Relaxed structures from a DFT study of these cases:
- an O vacancy with added N near the interface of amorphous HfO2 on amorphous In3GaZn2O8
- an O vacancy near the interface of amorphous HfO2 on amorphous In3GaZn2O8

They can include metastable forms and reference structures, such as a clean host or a free molecule. Learned potentials proposed many of the starting structures, and made any amorphous part.

A periodic cell (Ga10Hf40In30NO159Zn20, charge +3, net moment 2 μB), relaxed in r2SCAN:
260
Lattice="11 0 0 0 11 0 0 0 26.6804" pbc="T T T"
In 1.756 9.242 0.241
O 4.382 5.71 0.326
O 5.083 10.995 0.499
Ga 0.874 4.077 0.716
O 3.501 8.245 0.741
In 9.66 1.828 0.921
O 10.554 5.392 0.916
Zn 5.099 1.866 1.031
O 0.452 7.779 1.147
Zn 6.951 7.4 1.395
O 7.018 5.293 1.452
O 7.438 9.638 1.469
O 8.894 7.334 1.612
In 9.655 9.383 1.782
In 1.923 0.957 1.949
O 0.605 2.614 1.888
O 0.752 10.207 1.908
O 1.984 5.024 2
In 4.906 9.501 1.953
In 3.706 6.493 2.098
Zn 7.259 0.417 2.231
In 8.915 5.259 2.325
O 3.603 2.177 2.387
Zn 5.91 4.098 2.435
Ga 0.793 6.444 2.406
O 9.273 0.397 2.451
O 6.405 2.251 2.535
O 9.166 3.203 2.784
O 5.436 7.598 2.764
O 3.186 10.429 2.955
Zn 3.043 3.788 3.297
O 2.188 7.282 3.378
O 4.624 5.026 3.523
O 5.853 10.687 3.554
O 10.579 5.873 3.668
In 1.608 9.227 3.678
Zn 4.353 0.905 3.763
Zn 7.757 2.443 3.949
In 0.021 3.47 3.941
O 10.339 9.094 3.919
O 0.732 1.36 4.219
O 7.98 5.623 4.278
In 10.035 0.157 4.463
In 5.937 6.535 4.579
In 9.331 7.376 4.665
O 8.098 0.714 4.928
O 1.92 3.876 4.883
O 7.363 8.084 4.954
In 6.734 9.96 5.314
O 3.647 1.419 5.452
O 7.168 3.112 5.713
O 9.9 3.803 5.689
O 1.88 9.238 5.77
Ga 8.165 4.68 5.924
In 1.661 1.375 6.098
O 4.166 6.962 6.054
In 2.748 5.302 6.157
O 6.402 5.503 6.392
O 10.804 0.13 6.512
O 4.866 9.767 6.511
O 9.905 7.862 6.627
Ga 3.401 8.578 6.562
Ga 4.357 0.525 6.889
In 7.792 1.437 6.926
Zn 5.628 3.628 6.897
Zn 0.273 9.205 6.92
O 7.685 10.353 7.184
O 5.723 1.58 7.447
O 1.154 5.722 7.42
O 3.949 4.308 7.512
In 10.775 4.152 7.575
O 8.808 5.285 7.655
Zn 5.559 6.647 7.668
O 2.794 0.397 7.851
O 0.998 2.398 7.877
Ga 8.852 7.138 7.909
O 9.14 2.405 8.15
O 2.885 8.155 8.325
In 10.572 0.838 8.485
O 7.153 7.707 8.491
O 0.434 9.786 8.892
Zn 1.702 6.687 8.962
In 6.823 9.799 8.953
O 6.361 3.776 9.078
Zn 2.275 1.964 9.306
Zn 5.83 1.828 9.449
In 2.729 9.915 9.402
In 8.341 3.865 9.543
In 4.344 4.407 9.586
O 5.178 6.416 9.61
O 9.607 7.333 9.589
O 7.285 0.707 9.726
O 10.442 4.379 9.72
O 4.918 9.944 9.826
O 4.084 2.366 9.887
O 2.734 5.626 10.28
Ga 10.648 8.82 10.255
O 8.843 9.67 10.441
O 10.413 1.069 10.515
In 6.987 6.805 10.558
O 2.346 0.448 10.711
Ga 10.297 5.98 10.73
O 0.797 7.344 10.723
O 1.75 2.948 11.145
In 3.885 7.146 11.145
O 8.402 5.525 11.207
O 6.989 8.847 11.238
In 8.478 0.816 11.373
O 8.571 2.912 11.497
N 8.318 8.948 11.47
In 10.715 2.976 11.561
O 3.18 9.02 11.559
Ga 4.84 10.17 11.653
Zn 0.832 0.329 11.902
In 3.572 1.935 11.939
O 4.146 4.056 12.045
O 10.976 9.556 12.037
O 5.394 0.878 12.24
In 2.119 4.751 12.15
O 10.967 5.086 12.235
O 5.588 6.677 12.377
In 1.448 8.229 12.765
Zn 8.185 4.295 12.857
O 10.848 1.489 13.146
O 8.156 0.046 13.239
Ga 5.103 5.065 13.22
O 2.746 6.556 13.159
O 5.198 9.686 13.429
O 2.599 0.896 13.525
O 6.532 4.084 13.741
O 10.775 7.341 13.728
In 9.505 9.081 13.683
Zn 6.05 7.966 13.892
O 1.325 3.843 13.977
O 7.92 7.866 14.149
Hf 6.227 0.363 14.253
O 9.342 4.341 14.406
Hf 0.014 5.488 14.405
Zn 3.41 10.288 14.49
Hf 1.243 2.004 14.682
O 2.265 8.708 14.685
Zn 9.544 0.723 14.777
O 4.365 5.224 14.921
O 5.198 1.932 15.053
O 10.743 10.11 15.124
Hf 3.177 6.931 15.335
O 4.967 7.858 15.541
O 7.743 0.197 15.638
Zn 8.3 6.744 15.622
O 10.5 2.151 15.732
Hf 5.861 3.87 15.732
O 1.509 5.864 15.831
O 5.168 10.559 15.866
O 2.505 0.053 16.134
O 2.492 2.604 16.178
O 9.99 5.898 16.207
O 7.529 2.744 16.324
O 6.968 5.429 16.328
Hf 9.296 3.768 16.455
Hf 1.136 9.593 16.625
Hf 4.147 1.249 16.764
O 7.573 7.91 17.074
Hf 5.726 8.906 17.14
O 2.379 7.896 17.211
O 4.715 3.373 17.3
O 10.659 8.206 17.426
Hf 7.76 0.974 17.456
O 0.12 4.09 17.566
Hf 0.596 6.385 17.668
O 9.408 10.686 17.742
Hf 1.983 3.348 17.934
O 5.84 1.206 18.177
O 9.276 2.125 18.228
O 8.608 4.637 18.171
Hf 7.051 5.993 18.319
O 5.191 7.37 18.308
Hf 8.937 8.799 18.39
O 4.371 9.89 18.43
O 7.104 10.012 18.443
O 1.16 10.583 18.431
O 3.313 1.873 18.614
O 2.164 5.204 18.695
O 0.88 2.102 19.115
Hf 10.464 0.547 19.25
O 5.946 4.793 19.315
Hf 5.216 2.962 19.387
Hf 3.534 8.147 19.352
Hf 10.033 3.685 19.462
O 10.649 5.847 19.492
O 8.274 7.154 19.497
O 1.451 7.702 19.709
Hf 2.459 0.65 20.048
O 9.94 9.443 20.046
Hf 5.824 10.648 20.001
O 6.843 2.367 20.369
O 3.599 6.561 20.631
O 4.482 1.022 20.658
O 9.798 1.95 20.714
O 8.688 4.501 20.727
Hf 1.513 5.781 20.655
O 2.674 9.696 20.707
O 5.018 8.989 20.83
O 0.608 0.165 20.997
O 0.499 3.978 21.013
O 4.306 3.656 21.103
Hf 9.27 6.351 21.158
Hf 0.669 9.054 21.191
O 7.273 10.604 21.328
O 2.288 1.897 21.674
Hf 7.453 3.409 21.92
O 0.1 6.965 21.867
Hf 0.313 2.125 22.076
O 8.003 7.625 22.078
Hf 4.417 5.471 22.179
O 6.433 5.161 22.367
O 2.269 5.622 22.533
Hf 4.136 2.121 22.619
Hf 3.889 9.098 22.574
Hf 8.197 9.537 22.649
O 1.954 8.544 22.81
O 10.214 9.384 22.802
O 8.897 5.418 23.083
O 4.202 10.998 23.076
O 6.182 2.307 23.189
O 8.863 2.629 23.247
O 4.813 7.348 23.242
O 4.05 4.033 23.589
O 0.603 0.662 23.71
O 0.435 3.238 23.789
Hf 7.276 6.581 23.794
Hf 1.371 6.845 23.836
O 8.618 10.932 24.245
O 7.289 8.648 24.258
O 3.221 1.811 24.522
Hf 9.73 4.199 24.517
Hf 7.51 1.716 24.673
Hf 10.508 10.237 24.686
O 3.746 9.173 24.845
O 6.139 0.182 24.909
O 10.95 5.89 24.911
O 5.772 5.78 24.984
O 2.826 6.285 25.056
Hf 4.138 0.099 25.232
Hf 1.188 1.886 25.248
O 0.595 8.484 25.244
O 8.066 3.509 25.489
O 8.416 6.274 25.51
Hf 3.901 4.295 25.565
Hf 4.508 7.365 25.585
Hf 7.298 9.888 26.064
O 10.866 0.559 26.193
O 10.625 3.128 26.176
O 9.308 9.142 26.222
O 5.348 3.118 26.294
O 2.206 3.497 26.259
Zn 6.799 4.706 26.306
Hf 10.063 7.1 26.352
O 2.409 0.302 26.493
O 6.059 8.281 26.549
O 7.932 0.963 26.644

A periodic cell (Ga10Hf40In30NO159Zn20, charge +2, net moment 1 μB), relaxed in r2SCAN:
260
Lattice="11 0 0 0 11 0 0 0 26.6804" pbc="T T T"
In 1.728 9.254 0.237
O 4.348 5.728 0.314
O 5.049 0.016 0.507
Ga 0.857 4.082 0.72
O 3.474 8.262 0.725
In 9.648 1.831 0.928
O 10.532 5.402 0.909
Zn 5.068 1.887 1.037
O 0.403 7.802 1.128
O 6.999 5.305 1.438
Zn 6.923 7.414 1.407
O 7.423 9.645 1.463
O 8.865 7.343 1.64
In 9.638 9.399 1.774
In 1.913 0.961 1.938
O 0.592 2.619 1.9
In 4.871 9.511 1.947
O 0.735 10.221 1.91
O 1.95 5.029 2.006
In 3.671 6.503 2.089
Zn 7.233 0.432 2.203
In 8.885 5.254 2.322
O 3.578 2.186 2.399
Zn 5.902 4.112 2.43
Ga 0.748 6.456 2.382
O 9.249 0.408 2.461
O 6.396 2.267 2.528
O 9.148 3.203 2.795
O 5.396 7.61 2.754
O 3.155 10.435 2.962
Zn 3.022 3.802 3.313
O 2.136 7.319 3.307
O 4.603 5.026 3.491
O 5.825 10.704 3.537
O 10.543 5.879 3.651
In 1.579 9.24 3.703
Zn 4.317 0.906 3.781
In 0.009 3.474 3.949
O 10.304 9.109 3.899
Zn 7.732 2.425 3.962
O 0.678 1.356 4.247
O 7.928 5.62 4.27
In 9.991 0.149 4.491
In 5.828 6.563 4.614
In 9.263 7.385 4.604
O 8.066 0.706 4.943
O 1.9 3.886 4.895
O 7.302 8.087 4.913
In 6.682 9.964 5.303
O 3.598 1.394 5.459
O 7.154 3.083 5.728
O 9.888 3.811 5.682
O 3.969 6.931 5.795
O 1.847 9.229 5.792
Ga 8.132 4.658 5.898
In 1.602 1.344 6.123
In 2.757 5.253 6.234
O 6.334 5.462 6.357
O 9.935 7.859 6.517
O 4.816 9.712 6.482
O 10.725 0.122 6.559
Ga 3.375 8.496 6.554
Ga 4.281 0.46 6.903
Zn 5.594 3.515 6.94
In 7.77 1.402 6.973
Zn 0.249 9.216 6.955
O 7.586 10.321 7.17
O 5.684 1.491 7.397
O 1.179 5.685 7.509
In 10.742 4.147 7.583
O 3.957 4.268 7.58
O 8.759 5.284 7.612
O 2.667 0.386 7.775
O 0.941 2.393 7.879
Zn 6.108 6.361 7.939
Ga 8.983 7.135 7.868
O 9.129 2.385 8.159
O 2.957 8.167 8.361
O 7.36 7.759 8.508
In 10.531 0.821 8.574
In 6.582 9.734 8.875
O 0.378 9.759 8.944
O 6.41 3.552 8.97
Zn 1.757 6.694 9.038
Zn 2.266 2.065 9.275
Zn 5.759 1.552 9.446
O 9.969 7.194 9.376
In 2.671 9.98 9.399
In 8.311 3.88 9.574
O 4.75 10.616 9.559
O 7.382 0.51 9.742
O 10.438 4.313 9.709
In 4.499 4.381 9.663
O 5.65 6.162 9.765
O 4.083 2.386 9.858
O 2.986 5.78 10.308
Ga 10.647 8.761 10.356
O 2.22 0.547 10.647
O 10.303 0.984 10.606
Ga 10.379 5.925 10.717
O 5.959 8.759 10.746
O 0.871 7.309 10.816
In 7.318 7.18 10.875
In 4.287 7.306 10.937
N 8.793 8.815 11.038
O 1.786 3.065 11.084
O 8.508 5.551 11.187
O 3.272 9.058 11.426
In 8.331 0.851 11.518
O 8.599 2.939 11.493
In 10.759 2.956 11.536
Ga 4.973 10.174 11.506
Zn 0.827 0.322 11.927
In 3.576 1.934 11.878
O 8.463 9.687 11.994
O 5.438 0.899 12.146
O 4.207 4.054 12.067
In 2.218 4.839 12.124
O 0.166 9.534 12.131
O 0.051 5.053 12.236
O 5.688 6.719 12.482
In 1.65 8.187 12.716
Zn 8.244 4.314 12.857
O 10.965 1.558 13.168
Ga 5.141 5.117 13.229
O 2.839 6.547 13.297
O 5.26 9.748 13.392
O 2.651 0.932 13.48
O 8.022 0.759 13.588
O 6.573 4.095 13.704
O 10.966 7.291 13.766
In 9.723 8.978 13.781
Zn 6.141 8.066 13.906
O 1.454 3.855 13.986
O 8.045 7.795 14.03
Hf 6.138 0.404 14.277
O 9.401 4.352 14.407
Hf 0.128 5.43 14.425
Zn 3.362 10.346 14.449
Zn 9.657 0.916 14.602
O 2.288 8.76 14.735
Hf 1.352 2 14.752
O 5.12 1.98 15.042
O 4.468 5.242 14.98
O 10.705 10.204 15.141
Hf 3.251 6.952 15.365
O 5.044 7.915 15.535
Zn 8.354 6.74 15.579
O 10.57 2.203 15.749
Hf 5.921 3.85 15.668
O 4.78 10.611 15.844
O 1.586 5.875 15.907
O 7.238 10.66 15.884
O 2.245 0.32 16.055
O 7.601 2.557 16.162
O 2.564 2.795 16.22
O 10.042 5.9 16.218
O 7.131 5.33 16.292
Hf 9.267 3.777 16.455
Hf 1.144 9.652 16.608
Hf 4.087 1.353 16.764
O 7.602 7.91 17.023
Hf 5.78 9.104 17.04
O 2.43 7.975 17.245
O 4.883 3.361 17.305
Hf 7.745 0.888 17.396
O 10.684 8.243 17.375
O 0.079 4.096 17.599
Hf 0.597 6.424 17.664
O 9.426 10.672 17.694
Hf 1.925 3.392 17.978
O 5.877 1.187 18.191
O 9.252 2.093 18.235
O 8.565 4.595 18.19
O 5.25 7.472 18.244
Hf 7.013 6.048 18.265
Hf 8.935 8.79 18.355
O 4.388 9.948 18.435
O 1.183 10.581 18.445
O 7.15 9.978 18.547
O 3.321 1.958 18.636
O 2.159 5.234 18.711
O 0.868 2.079 19.12
Hf 10.448 0.543 19.237
O 5.923 4.867 19.314
Hf 3.564 8.174 19.275
Hf 5.25 3 19.381
Hf 9.982 3.672 19.458
O 10.628 5.869 19.488
O 8.261 7.143 19.467
O 1.435 7.718 19.695
Hf 2.463 0.662 20.029
O 9.936 9.447 20.024
Hf 5.835 10.666 20.017
O 6.847 2.428 20.403
Hf 1.494 5.811 20.644
O 3.593 6.602 20.608
O 4.484 1.049 20.66
O 9.79 1.941 20.719
O 2.685 9.707 20.69
O 8.688 4.511 20.754
O 5.035 9.008 20.834
O 0.613 0.172 20.99
O 0.496 3.984 20.989
O 4.3 3.681 21.092
Hf 9.253 6.367 21.133
Hf 0.672 9.069 21.162
O 7.257 10.665 21.385
O 2.286 1.908 21.665
O 0.077 6.98 21.867
Hf 7.441 3.452 21.957
Hf 0.315 2.14 22.056
Hf 4.394 5.495 22.145
O 7.988 7.639 22.068
O 6.407 5.194 22.368
O 2.259 5.649 22.518
Hf 3.881 9.115 22.544
Hf 4.129 2.142 22.602
Hf 8.186 9.55 22.648
O 1.941 8.561 22.794
O 10.202 9.408 22.792
O 4.191 0.013 23.071
O 8.861 5.42 23.091
O 6.166 2.335 23.216
O 4.799 7.367 23.241
O 8.848 2.638 23.267
O 4.028 4.057 23.573
O 0.595 0.675 23.706
O 0.417 3.25 23.783
Hf 7.248 6.598 23.785
Hf 1.348 6.869 23.818
O 7.275 8.659 24.257
O 8.602 10.939 24.258
O 3.206 1.829 24.516
Hf 9.713 4.207 24.517
Hf 7.497 1.725 24.681
Hf 10.499 10.252 24.672
O 3.723 9.191 24.839
O 6.123 0.192 24.919
O 10.925 5.911 24.898
O 5.749 5.793 24.982
O 2.8 6.303 25.044
Hf 4.12 0.113 25.222
Hf 1.174 1.9 25.241
O 0.58 8.501 25.231
O 8.056 3.516 25.506
Hf 3.881 4.311 25.548
O 8.384 6.289 25.515
Hf 4.481 7.382 25.572
Hf 7.284 9.889 26.059
O 10.849 0.572 26.19
O 10.613 3.136 26.182
O 9.292 9.149 26.219
O 5.322 3.137 26.299
O 2.189 3.511 26.257
Zn 6.778 4.722 26.294
Hf 10.034 7.109 26.34
O 2.389 0.317 26.488
O 6.036 8.293 26.547
O 7.915 0.971 26.658

A periodic cell (Ga10Hf40In30NO159Zn20, charge +2, net moment 1 μB), relaxed in r2SCAN:
260
Lattice="11 0 0 0 11 0 0 0 26.6804" pbc="T T T"
O 4.351 5.71 0.343
In 1.732 9.247 0.275
O 5.063 10.993 0.51
Ga 0.864 4.077 0.718
O 3.481 8.241 0.741
In 9.651 1.83 0.929
O 10.547 5.394 0.914
Zn 5.058 1.872 1.034
O 0.402 7.792 1.127
O 7.001 5.301 1.439
Zn 6.932 7.415 1.425
O 7.466 9.615 1.453
O 8.879 7.324 1.594
In 9.656 9.37 1.804
O 0.581 2.616 1.875
In 1.88 0.949 2.014
O 1.956 5.002 2.027
In 4.861 9.493 1.956
O 0.747 10.187 1.958
Zn 7.253 0.43 2.129
In 3.695 6.479 2.132
In 8.888 5.268 2.323
O 3.569 2.171 2.374
Zn 5.916 4.105 2.441
Ga 0.757 6.444 2.375
O 9.27 0.396 2.457
O 6.406 2.264 2.491
O 9.148 3.207 2.763
O 5.42 7.601 2.777
O 3.167 10.417 2.994
Zn 3.041 3.769 3.331
O 2.139 7.3 3.298
O 4.616 4.995 3.51
O 5.866 10.722 3.459
Zn 4.356 0.901 3.744
O 10.561 5.865 3.657
In 1.617 9.21 3.777
Zn 7.751 2.397 3.917
In -0.001 3.493 3.914
O 10.325 9.083 3.932
O 0.729 1.377 4.17
O 7.954 5.628 4.261
In 10.05 0.152 4.474
In 5.882 6.551 4.65
In 9.325 7.356 4.705
O 8.109 0.687 4.93
O 1.887 3.838 4.913
O 7.366 8.08 4.914
In 6.7 9.947 5.221
O 3.644 1.529 5.38
O 7.115 3.102 5.634
O 9.886 3.789 5.663
O 3.977 6.901 5.66
O 1.921 9.086 5.846
Ga 8.15 4.652 5.881
In 1.658 1.532 6.064
O 4.754 9.831 6.15
In 2.726 5.296 6.179
O 6.403 5.476 6.398
O 10.925 0.155 6.461
Ga 3.547 8.474 6.498
O 10.058 7.846 6.583
Ga 4.31 0.513 6.775
In 7.629 1.425 6.891
Zn 5.541 3.607 6.86
Zn 0.324 9.268 6.995
O 7.335 10.384 7.153
O 5.6 1.622 7.415
O 1.137 5.726 7.444
O 3.861 4.259 7.543
In 10.697 4.172 7.593
O 8.859 5.386 7.564
O 2.733 0.478 7.724
O 0.903 2.436 7.861
O 9.036 2.415 8.017
Ga 9.261 7.162 8.035
Zn 6.64 5.995 8.192
In 10.382 0.864 8.402
O 3.518 8.136 8.356
Zn 1.727 7.001 8.747
O 9.645 9.898 8.678
O 6.437 3.886 8.797
O 7.665 7.603 8.823
O 1.104 8.931 8.888
In 7.296 9.709 9.086
Zn 2.25 2.086 9.242
In 2.843 10.061 9.319
Zn 5.614 1.402 9.41
In 4.402 4.462 9.591
O 7.426 0.793 9.741
In 8.191 3.466 9.688
O 10.245 4.177 9.729
O 10.329 7.166 9.656
O 4.824 10.636 9.684
O 5.621 6.138 9.847
O 4.095 2.462 9.855
Ga 10.595 9.061 10.022
O 2.744 6.037 10.217
In 4.257 7.551 10.375
O 10.445 1.047 10.476
O 2.277 0.586 10.611
Ga 10.024 5.726 10.738
O 6.069 8.816 10.742
O 8.731 9.466 10.94
O 1.775 3.109 11.041
O 8.274 5.362 11.235
In 7.131 7.07 11.204
O 3.286 9.045 11.446
In 8.574 0.677 11.454
Ga 5.012 10.17 11.548
In 10.801 2.922 11.61
O 8.641 2.787 11.652
O 0.295 9.389 11.722
Zn 0.868 0.261 11.84
In 3.58 1.952 11.871
N 8.637 8.505 11.88
O 4.146 4.122 11.99
In 2.184 4.926 11.978
O 0.037 5.194 12.149
O 5.436 0.919 12.246
O 5.467 6.787 12.546
In 1.674 8.297 12.793
Zn 8.177 4.191 12.945
O 10.895 1.366 13.12
Ga 5.067 5.13 13.208
O 8.142 0.081 13.34
O 2.457 6.454 13.411
O 2.641 0.92 13.485
O 5.21 9.754 13.455
O 6.486 4.112 13.752
O 10.921 7.391 13.767
In 9.501 8.932 13.82
O 1.304 3.793 13.853
Zn 5.954 8.012 14.016
Hf 6.219 0.387 14.251
O 7.828 7.794 14.281
O 9.433 4.373 14.381
Hf 0.15 5.515 14.374
Zn 3.463 10.336 14.494
Hf 1.272 1.994 14.649
O 2.327 8.758 14.738
Zn 9.52 0.674 14.805
O 4.346 5.222 14.939
O 5.178 1.951 15.083
O 10.719 10.066 15.14
Hf 3.146 6.889 15.384
O 4.904 7.862 15.649
O 7.697 0.161 15.705
O 10.501 2.129 15.688
Hf 5.83 3.888 15.734
Zn 8.294 6.682 15.705
O 1.543 5.754 15.939
O 5.128 10.58 15.905
O 2.451 0.109 16.114
O 2.479 2.645 16.161
O 10.038 5.907 16.183
O 7.547 2.768 16.297
Hf 9.338 3.763 16.421
O 6.898 5.449 16.377
Hf 1.141 9.598 16.631
Hf 4.125 1.27 16.765
O 7.551 7.914 17.13
O 2.315 7.888 17.233
Hf 5.71 8.932 17.18
O 4.689 3.399 17.323
O 10.632 8.219 17.445
Hf 7.739 1 17.469
O 0.105 4.081 17.587
Hf 0.572 6.398 17.686
O 9.39 10.7 17.761
Hf 1.977 3.371 17.925
O 8.613 4.658 18.137
O 5.819 1.229 18.186
O 9.281 2.139 18.219
Hf 7.038 5.997 18.352
O 5.178 7.396 18.368
Hf 8.918 8.815 18.414
O 1.155 10.587 18.443
O 4.344 9.909 18.466
O 7.092 10.038 18.492
O 3.291 1.888 18.619
O 2.148 5.204 18.737
O 0.874 2.116 19.125
Hf 10.455 0.562 19.252
Hf 5.19 2.97 19.398
O 5.937 4.794 19.353
Hf 3.525 8.165 19.389
Hf 10.013 3.695 19.456
O 10.636 5.852 19.508
O 8.272 7.16 19.526
O 1.436 7.712 19.745
Hf 5.813 10.674 20.03
Hf 2.441 0.664 20.054
O 9.922 9.459 20.071
O 6.818 2.353 20.381
O 4.457 1.042 20.671
O 9.772 1.958 20.713
O 8.646 4.508 20.705
Hf 1.495 5.785 20.673
O 3.583 6.576 20.662
O 2.659 9.714 20.734
O 5.007 9.007 20.857
O 0.59 0.178 21.007
O 0.457 3.988 21.038
O 4.279 3.662 21.116
Hf 9.258 6.343 21.171
Hf 0.654 9.065 21.206
O 7.246 10.617 21.374
O 2.265 1.907 21.689
Hf 7.444 3.405 21.922
O 0.081 6.968 21.889
Hf 0.287 2.132 22.082
O 7.991 7.617 22.094
Hf 4.396 5.469 22.194
O 6.41 5.15 22.38
O 2.251 5.617 22.549
Hf 4.113 2.124 22.631
Hf 3.877 9.102 22.596
Hf 8.185 9.53 22.663
O 1.942 8.545 22.822
O 10.201 9.384 22.818
O 4.187 0.004 23.089
O 8.866 5.393 23.079
O 6.167 2.308 23.197
O 8.851 2.617 23.249
O 4.811 7.345 23.255
O 4.029 4.029 23.602
O 0.584 0.664 23.722
O 0.419 3.236 23.799
Hf 7.244 6.57 23.796
Hf 1.351 6.85 23.845
O 7.268 8.64 24.264
O 8.6 10.926 24.26
O 3.199 1.805 24.536
Hf 9.713 4.193 24.521
Hf 7.489 1.708 24.677
Hf 10.499 10.232 24.698
O 3.74 9.172 24.85
O 6.122 0.178 24.922
O 10.924 5.891 24.905
O 5.743 5.771 24.998
O 2.808 6.288 25.063
Hf 4.119 0.097 25.249
O 0.592 8.488 25.247
Hf 1.173 1.88 25.262
O 8.049 3.497 25.493
O 8.39 6.258 25.502
Hf 3.887 4.299 25.577
Hf 4.485 7.364 25.605
Hf 7.29 9.869 26.061
O 10.851 0.551 26.21
O 10.606 3.125 26.177
O 9.296 9.131 26.204
O 5.33 3.11 26.289
O 2.188 3.503 26.256
Zn 6.786 4.699 26.306
Hf 10.032 7.103 26.343
O 2.39 0.295 26.51
O 6.041 8.28 26.557
O 7.914 0.957 26.663
